Relaxed structures from a DFT study of the reaction O-Ru(EtCp)* + H2 → O-RuH* + EtCpH (co-reactant's ligand exchange; following O-H* + Ru(EtCp)(dmpd) → O-Ru(EtCp)* + Hdmpd; the grafted Ru is bonded to one O and one OH of the surface; dmpd = 2,4-dimethylpentadienyl) on α-cristobalite SiO2(101) with 4.9 single silanols per nm²

They can include metastable forms and reference structures, such as a clean host or a free molecule. Learned potentials proposed many of the starting structures, and made any amorphous part.

A slab (C7H24O64RuSi32), relaxed in r2SCAN+rVV10 with the first 40 atoms held:
128
Lattice="12.8567 0 0 -2.0524 12.6918 0 0 0 25" pbc="T T F"
H 7.08 2.814 6
H 3.353 5.987 6
H -0.375 9.16 6
H 8.755 12.333 6
H 1.73 0.184 6.474
H 10.859 3.357 6.474
H 7.132 6.53 6.474
H 3.405 9.703 6.474
O 5.86 1.102 7.332
O 2.133 4.275 7.332
O 11.262 7.448 7.332
O 7.535 10.621 7.332
Si 6.589 2.542 7.355
Si 2.862 5.715 7.355
Si -0.866 8.888 7.355
Si 8.264 12.061 7.355
Si 2.254 0.295 7.843
O 9.267 0.518 7.774
Si 11.383 3.467 7.843
O 5.539 3.691 7.774
Si 7.656 6.64 7.843
O 1.812 6.864 7.774
Si 3.929 9.813 7.843
O 10.941 10.037 7.774
O 0 2.816 7.898
O 9.129 5.989 7.898
O 5.402 9.162 7.898
O 1.675 12.335 7.898
Si 5.232 0.017 8.345
O 2.383 1.84 8.29
Si 1.505 3.19 8.345
O 11.512 5.013 8.29
Si 10.634 6.363 8.345
O 7.785 8.186 8.29
Si 6.907 9.536 8.345
O 4.058 11.358 8.29
O 7.806 2.577 8.414
O 4.078 5.75 8.414
O 0.351 8.923 8.414
O 9.481 12.096 8.414
Si 9.105 1.72 8.853
O 10.406 2.676 8.864
Si 5.377 4.889 8.854
O 6.679 5.847 8.864
Si 1.652 8.067 8.858
O 2.957 9.018 8.861
Si 10.78 11.238 8.852
O -0.778 12.196 8.862
O 5.281 0.702 9.794
O 1.517 3.817 9.834
O 10.65 7 9.827
O 6.898 10.171 9.833
O 5.179 4.298 10.345
O 10.577 10.662 10.348
O 8.921 1.148 10.357
O 1.477 7.513 10.367
O 1.71 11.704 11.072
Si 4.537 0.426 11.192
O 9.155 5.368 11.244
O -0.004 2.221 11.27
Si 0.842 3.604 11.28
Si 9.961 6.774 11.261
O 5.463 8.524 11.297
Si 6.241 9.943 11.285
O 3.517 1.639 11.493
O -0.125 4.857 11.606
O 8.956 7.998 11.583
O 5.219 11.148 11.636
Si 9.37 1.376 11.897
Si 5.619 4.503 11.89
Si 1.914 7.786 11.909
Si 11.069 10.892 11.877
O -0.314 10.305 12.117
O 10.829 0.765 12.196
O 7.102 3.926 12.159
O 3.368 7.157 12.225
O -1.698 12.466 12.229
O 5.699 0.474 12.325
O 9.48 2.945 12.261
O 5.711 6.071 12.252
O 2.039 9.352 12.251
Si 1.233 10.766 12.334
Si 12.383 1.145 12.397
O 1.988 3.573 12.424
Si 8.645 4.321 12.381
O 11.109 6.788 12.401
Si 4.933 7.473 12.421
O 7.418 9.988 12.398
Si 3.312 2.681 12.719
Si -0.393 5.973 12.75
Si 8.742 9.118 12.736
Si 4.953 12.327 12.709
O 8.297 0.596 12.836
O 4.573 3.694 12.826
O 10.016 10.107 12.834
O 0.836 7.018 12.851
O 1.575 11.607 13.641
O 8.882 5.006 13.844
O -0.21 1.785 13.873
O 5.222 8.089 13.901
H 3.276 0.891 14.045
O 3.022 1.834 14.077
H 0.706 1.725 14.182
H 9.79 4.966 14.173
O -0.722 5.247 14.173
H 6.153 8.112 14.166
O 8.396 8.384 14.152
O 4.577 11.664 14.182
H -0.307 4.395 14.344
H 8.757 7.501 14.29
H 5.263 11.143 14.611
H -0.475 11.659 15.027
Ru 2.681 10.799 15.174
H 3.129 8.024 15.414
H 0.585 8.935 15.445
H -1.326 10.396 15.92
C 2.769 8.876 15.971
C 1.413 9.367 15.988
C -0.885 11.392 16.003
H -1.69 12.087 16.245
C 3.572 9.727 16.797
C 1.38 10.56 16.782
H 4.626 9.61 16.996
C 0.204 11.437 17.069
H 0.566 12.463 17.19
C 2.73 10.778 17.266
H 3.041 11.619 17.87
H -0.215 11.148 18.042

A slab (C7H24O64RuSi32), relaxed in r2SCAN+rVV10 with the first 40 atoms held:
128
Lattice="12.8567 0 0 -2.0524 12.6918 0 0 0 25" pbc="T T F"
H 7.08 2.814 6
H 3.353 5.987 6
H -0.375 9.16 6
H 8.755 12.333 6
H 1.73 0.184 6.474
H 10.859 3.357 6.474
H 7.132 6.53 6.474
H 3.405 9.703 6.474
O 5.86 1.102 7.332
O 2.133 4.275 7.332
O 11.262 7.448 7.332
O 7.535 10.621 7.332
Si 6.589 2.542 7.355
Si 2.862 5.715 7.355
Si -0.866 8.888 7.355
Si 8.264 12.061 7.355
Si 2.254 0.295 7.843
O 9.267 0.518 7.774
Si 11.383 3.467 7.843
O 5.539 3.691 7.774
Si 7.656 6.64 7.843
O 1.812 6.864 7.774
Si 3.929 9.813 7.843
O 10.941 10.037 7.774
O 0 2.816 7.898
O 9.129 5.989 7.898
O 5.402 9.162 7.898
O 1.675 12.335 7.898
Si 5.232 0.017 8.345
O 2.383 1.84 8.29
Si 1.505 3.19 8.345
O 11.512 5.013 8.29
Si 10.634 6.363 8.345
O 7.785 8.186 8.29
Si 6.907 9.536 8.345
O 4.058 11.358 8.29
O 7.806 2.577 8.414
O 4.078 5.75 8.414
O 0.351 8.923 8.414
O 9.481 12.096 8.414
Si 9.105 1.72 8.852
O 10.406 2.676 8.864
Si 5.376 4.889 8.854
O 6.679 5.847 8.864
Si 1.652 8.067 8.857
O 2.957 9.018 8.862
Si 10.781 11.238 8.852
O -0.778 12.197 8.862
O 5.275 0.691 9.8
O 1.517 3.822 9.832
O 10.649 7.001 9.826
O 6.898 10.168 9.833
O 5.18 4.298 10.345
O 10.588 10.663 10.349
O 8.921 1.149 10.356
O 1.472 7.513 10.365
O 1.706 11.705 11.114
Si 4.535 0.426 11.203
O 9.151 5.37 11.242
O 0.003 2.217 11.261
Si 0.84 3.605 11.276
Si 9.957 6.776 11.26
O 5.448 8.531 11.297
Si 6.233 9.946 11.283
O 3.519 1.644 11.497
O -0.137 4.851 11.601
O 8.95 7.998 11.581
O 5.219 11.16 11.627
Si 9.373 1.381 11.894
Si 5.618 4.507 11.89
Si 1.908 7.779 11.907
Si 11.071 10.894 11.881
O -0.317 10.305 12.144
O 10.832 0.77 12.192
O 7.101 3.929 12.162
O 5.712 6.077 12.246
O 3.362 7.147 12.217
O -1.698 12.467 12.234
O 5.697 0.479 12.336
O 9.482 2.95 12.257
O 2.03 9.341 12.264
Si 12.385 1.149 12.393
O 1.986 3.58 12.42
Si 8.644 4.324 12.38
O 11.105 6.789 12.401
Si 4.924 7.473 12.418
O 7.405 9.983 12.402
Si 1.233 10.759 12.374
Si 3.309 2.688 12.719
Si -0.401 5.965 12.747
Si 8.734 9.119 12.732
Si 4.958 12.334 12.706
O 8.3 0.604 12.834
O 4.571 3.702 12.827
O 0.834 7.003 12.847
O 10.004 10.112 12.825
O 1.576 11.573 13.696
O 8.884 5.009 13.842
O -0.211 1.8 13.866
O 5.206 8.085 13.9
H 3.27 0.905 14.061
O 3.015 1.846 14.079
H 0.705 1.745 14.176
H 9.793 4.968 14.17
O -0.732 5.238 14.169
H 6.136 8.111 14.164
O 8.4 8.388 14.154
O 4.597 11.666 14.18
H -0.326 4.381 14.336
H 8.761 7.505 14.291
H 5.294 11.153 14.601
H 0.038 8.857 14.706
H 2.615 8.005 15.186
Ru 2.73 10.81 15.227
H -0.583 11.267 15.156
H 10.903 10.169 15.362
C -0.027 9.256 15.724
C -0.978 10.446 15.759
C 2.558 8.848 15.861
C 1.355 9.57 16.201
H -0.429 8.44 16.338
H 4.699 9.109 16.483
C 3.673 9.441 16.548
H -1.122 10.81 16.779
C 1.761 10.645 17.062
C 3.184 10.558 17.28
H 1.113 11.411 17.462
H 3.774 11.239 17.874

A slab (H16O64RuSi32), relaxed in r2SCAN+rVV10 with the first 40 atoms held:
113
Lattice="12.8567 0 0 -2.0524 12.6918 0 0 0 25" pbc="T T F"
H 7.08 2.814 6
H 3.353 5.987 6
H -0.375 9.16 6
H 8.755 12.333 6
H 1.73 0.184 6.474
H 10.859 3.357 6.474
H 7.132 6.53 6.474
H 3.405 9.703 6.474
O 5.86 1.102 7.332
O 2.133 4.275 7.332
O 11.262 7.448 7.332
O 7.535 10.621 7.332
Si 6.589 2.542 7.355
Si 2.862 5.715 7.355
Si -0.866 8.888 7.355
Si 8.264 12.061 7.355
Si 2.254 0.295 7.843
O 9.267 0.518 7.774
Si 11.383 3.467 7.843
O 5.539 3.691 7.774
Si 7.656 6.64 7.843
O 1.812 6.864 7.774
Si 3.929 9.813 7.843
O 10.941 10.037 7.774
O 0 2.816 7.898
O 9.129 5.989 7.898
O 5.402 9.162 7.898
O 1.675 12.335 7.898
Si 5.232 0.017 8.345
O 2.383 1.84 8.29
Si 1.505 3.19 8.345
O 11.512 5.013 8.29
Si 10.634 6.363 8.345
O 7.785 8.186 8.29
Si 6.907 9.536 8.345
O 4.058 11.358 8.29
O 7.806 2.577 8.414
O 4.078 5.75 8.414
O 0.351 8.923 8.414
O 9.481 12.096 8.414
Si 9.104 1.72 8.849
O 10.408 2.674 8.865
Si 5.378 4.893 8.859
O 6.681 5.848 8.863
Si 1.644 8.064 8.851
O 2.958 9.006 8.869
Si 10.781 11.239 8.856
O -0.775 12.193 8.862
O 5.302 0.654 9.819
O 1.548 3.812 9.832
O 10.663 6.992 9.827
O 6.906 10.181 9.83
O 8.904 1.145 10.346
O 1.382 7.487 10.34
O 5.186 4.364 10.376
O 10.581 10.679 10.359
O 1.835 11.556 11.078
Si 4.621 0.306 11.24
O 0.119 2.063 11.183
O 9.216 5.287 11.215
O 5.554 8.414 11.201
Si 0.888 3.486 11.264
Si 10.005 6.702 11.265
Si 6.294 9.86 11.283
O 3.571 1.488 11.574
O -0.172 4.651 11.616
O 8.985 7.896 11.628
O 5.221 11.001 11.723
Si 9.398 1.337 11.873
Si 5.635 4.498 11.928
Si 1.875 7.592 11.873
Si 11.09 10.845 11.892
O 3.381 7.027 11.988
O 10.87 0.73 12.091
O -0.276 10.281 12.076
O 7.127 3.93 12.15
O 9.49 2.892 12.292
Si 4.895 7.439 12.32
O -1.686 12.394 12.341
O 5.801 0.388 12.361
Si 12.414 1.09 12.358
O 2.037 3.467 12.403
Si 8.679 4.284 12.378
O 5.706 6.051 12.413
O 11.173 6.687 12.383
O 1.961 9.139 12.354
O 7.464 9.89 12.391
Si 1.275 10.67 12.353
Si 3.361 2.591 12.745
O 8.374 0.515 12.819
O 4.611 3.624 12.82
Si -0.4 5.777 12.756
O 0.901 6.736 12.83
Si 8.785 9.029 12.77
O 10.062 10.015 12.829
Si 5.045 12.226 12.778
Ru 3.479 10.02 13.619
O 4.93 8.293 13.735
O 1.787 11.379 13.671
O -0.25 1.851 13.793
O 8.917 4.995 13.826
O 3.086 1.81 14.141
H 3.368 0.88 14.172
H 0.618 1.735 14.201
H 9.821 4.946 14.168
O -0.776 5.055 14.164
O 8.451 8.335 14.198
H 5.769 8.417 14.198
H -0.484 4.14 14.271
H 8.727 7.421 14.326
O 4.94 11.504 14.277
H 2.92 9.627 15.006
H 4.642 12.022 15.032

A slab (H16O64RuSi32, net moment 2 μB), relaxed in r2SCAN+rVV10 with the first 40 atoms held:
113
Lattice="12.8567 0 0 -2.0524 12.6918 0 0 0 25" pbc="T T F"
H 7.08 2.814 6
H 3.353 5.987 6
H -0.375 9.16 6
H 8.755 12.333 6
H 1.73 0.184 6.474
H 10.859 3.357 6.474
H 7.132 6.53 6.474
H 3.405 9.703 6.474
O 5.86 1.102 7.332
O 2.133 4.275 7.332
O 11.262 7.448 7.332
O 7.535 10.621 7.332
Si 6.589 2.542 7.355
Si 2.862 5.715 7.355
Si -0.866 8.888 7.355
Si 8.264 12.061 7.355
Si 2.254 0.295 7.843
O 9.267 0.518 7.774
Si 11.383 3.467 7.843
O 5.539 3.691 7.774
Si 7.656 6.64 7.843
O 1.812 6.864 7.774
Si 3.929 9.813 7.843
O 10.941 10.037 7.774
O 0 2.816 7.898
O 9.129 5.989 7.898
O 5.402 9.162 7.898
O 1.675 12.335 7.898
Si 5.232 0.017 8.345
O 2.383 1.84 8.29
Si 1.505 3.19 8.345
O 11.512 5.013 8.29
Si 10.634 6.363 8.345
O 7.785 8.186 8.29
Si 6.907 9.536 8.345
O 4.058 11.358 8.29
O 7.806 2.577 8.414
O 4.078 5.75 8.414
O 0.351 8.923 8.414
O 9.481 12.096 8.414
Si 9.108 1.722 8.849
Si 1.644 8.062 8.839
O 10.408 2.678 8.862
Si 5.379 4.896 8.858
O 6.68 5.851 8.862
O 2.953 9.011 8.868
Si 10.782 11.237 8.858
O -0.775 12.195 8.861
O 5.25 0.627 9.839
O 1.535 3.84 9.82
O 10.66 7.022 9.815
O 6.918 10.15 9.835
O 8.935 1.157 10.35
O 1.389 7.421 10.297
O 5.202 4.376 10.382
O 10.605 10.672 10.362
O 0.096 2.174 11.236
O 9.156 5.409 11.224
Si 4.587 0.434 11.298
Si 0.864 3.598 11.262
Si 9.976 6.805 11.253
Si 6.27 9.984 11.298
O 1.689 11.753 11.336
O 5.441 8.588 11.359
O 3.616 1.692 11.593
O -0.169 4.797 11.589
O 8.982 8.029 11.583
O 5.295 11.237 11.581
Si 1.89 7.649 11.809
Si 9.417 1.424 11.874
Si 5.664 4.583 11.924
Si 11.084 10.882 11.901
O 3.367 7.016 11.997
O 10.876 0.798 12.145
O 2.057 9.233 12.09
O 9.537 2.998 12.205
O 7.135 3.981 12.179
O -0.312 10.258 12.159
O 5.765 6.153 12.342
O -1.662 12.452 12.268
O 5.757 0.461 12.421
Si 12.431 1.144 12.382
O 2.019 3.637 12.395
Si 8.689 4.359 12.372
O 11.134 6.789 12.383
Si 4.856 7.479 12.374
O 7.436 9.994 12.41
Si 1.24 10.634 12.437
Si -0.411 5.915 12.737
Si 5.066 12.34 12.742
O 8.342 0.699 12.834
Si 3.349 2.788 12.753
O 0.866 6.912 12.819
Si 8.753 9.122 12.763
O 4.606 3.802 12.865
O 10.02 10.12 12.852
O -0.195 1.84 13.838
O 8.947 5.029 13.835
O 4.798 8.139 13.903
O 1.712 10.998 13.917
O 4.961 11.487 14.12
H 0.702 1.773 14.195
O 2.995 2.054 14.163
H 9.857 4.989 14.161
O -0.763 5.192 14.151
O 8.419 8.378 14.165
Ru 3.16 9.583 14.168
H -0.382 4.323 14.318
H 8.756 7.485 14.298
H 3.469 1.25 14.399
H 5.626 8.324 14.368
H 4.665 11.872 14.948
H 3.563 9.853 15.675
